Relaxed structures: Pm-3m FeCo(110) on Fm-3m Li2S(110)

2 cells of FeCo(110) on 1 of Li2S(110), with [1-10] along [1-10]; the film is strained by +0.1% and +0.1% in the plane and −0.1% along its normal. The learned potential PET-MAD placed the film on the substrate, for up to three pairs of terminations. DFT then relaxed up to 6 Å on each side of the interface, with the rest of the substrate held and the rest of the film rigid, and the same atoms of each slab alone.

The interface (12 Co, 12 Fe, 18 Li and 9 S atoms), relaxed in r2SCAN+rVV10:
51
Lattice="4.0021 0 0 0 5.6598 0 0 0 43.2" pbc="T T F"
S 0.004 0 7.598
Li 2.003 1.264 7.668
Li 2.004 4.395 7.662
S 2.002 2.831 9.527
Li 0.001 1.399 9.569
Li 0 4.262 9.57
S 0.001 0 11.575
Li 2.001 1.413 11.558
Li 2.003 4.248 11.557
Li 0 1.415 13.549
S 2.001 2.83 13.549
Li 0 4.245 13.549
S 0 0 15.55
Li 2.001 1.415 15.55
Li 2.001 4.245 15.55
Li 0 1.415 17.551
S 2.001 2.83 17.551
Li 0 4.245 17.551
S 0.007 0 19.573
Li 2.008 1.415 19.562
Li 2.007 4.247 19.562
Li 0.01 1.422 21.579
S 2.013 2.83 21.558
Li 0.01 4.237 21.577
S 3.996 0.001 23.632
Li 2.031 1.491 23.595
Li 2.031 4.168 23.595
Fe 0.146 1.463 25.677
Fe 0.146 4.199 25.679
Co 2.16 0.002 25.896
Co 2.14 2.83 25.888
Co 0.153 0.001 27.759
Fe 2.148 1.406 27.769
Co 0.148 2.83 27.759
Fe 2.148 4.255 27.768
Co 2.157 0 29.778
Fe 0.155 1.416 29.754
Co 2.155 2.831 29.774
Fe 0.155 4.245 29.753
Co 0.149 0.001 31.755
Fe 2.151 1.416 31.755
Co 0.149 2.831 31.755
Fe 2.151 4.245 31.755
Co 2.151 0.001 33.753
Fe 0.149 1.416 33.753
Co 2.151 2.831 33.753
Fe 0.149 4.245 33.753
Co 0.149 0.001 35.751
Fe 2.151 1.416 35.751
Co 0.149 2.831 35.751
Fe 2.151 4.245 35.751

The slab of Fm-3m Li2S(110) alone (18 Li and 9 S atoms), relaxed in r2SCAN+rVV10:
27
Lattice="4.0021 0 0 0 5.6598 0 0 0 30.24" pbc="T T F"
S 0.004 0 7.168
Li 2.003 1.264 7.239
Li 2.004 4.395 7.233
Li 0.001 1.399 9.14
S 2.002 2.831 9.098
Li 0 4.262 9.141
S 0.001 0 11.146
Li 2.001 1.413 11.129
Li 2.003 4.248 11.128
Li 0 1.415 13.12
S 2.001 2.83 13.12
Li 0 4.245 13.12
S 0 0 15.121
Li 2.001 1.415 15.121
Li 2.001 4.245 15.121
Li 0 1.415 17.122
S 2.001 2.83 17.122
Li 0 4.245 17.122
Li 2 1.411 19.113
Li 2 4.247 19.113
S 0 5.659 19.096
Li 4.001 1.399 21.099
S 2 2.829 21.145
Li 3.999 4.261 21.1
Li 1.999 1.26 23.003
Li 2 4.393 23.005
S 0 5.658 23.072

The strained slab of Pm-3m FeCo(110) alone (12 Co and 12 Fe atoms), relaxed in r2SCAN+rVV10:
24
Lattice="4.0021 0 0 0 5.6598 0 0 0 23.04" pbc="T T F"
Fe 0.231 1.41 6.528
Fe 0.231 4.24 6.528
Co 2.233 2.825 6.617
Co 2.233 5.655 6.617
Fe 2.233 1.41 8.513
Co 0.232 2.825 8.536
Fe 2.233 4.24 8.513
Co 0.232 5.655 8.536
Fe 0.231 1.41 10.528
Co 2.232 2.825 10.533
Fe 0.231 4.24 10.528
Co 2.232 5.655 10.533
Fe 2.232 1.41 12.519
Co 0.231 2.825 12.519
Fe 2.232 4.24 12.519
Co 0.231 5.655 12.519
Fe 0.231 1.41 14.517
Co 2.232 2.825 14.517
Fe 0.231 4.24 14.517
Co 2.232 5.655 14.517
Fe 2.232 1.41 16.515
Co 0.231 2.825 16.515
Fe 2.232 4.24 16.515
Co 0.231 5.655 16.515
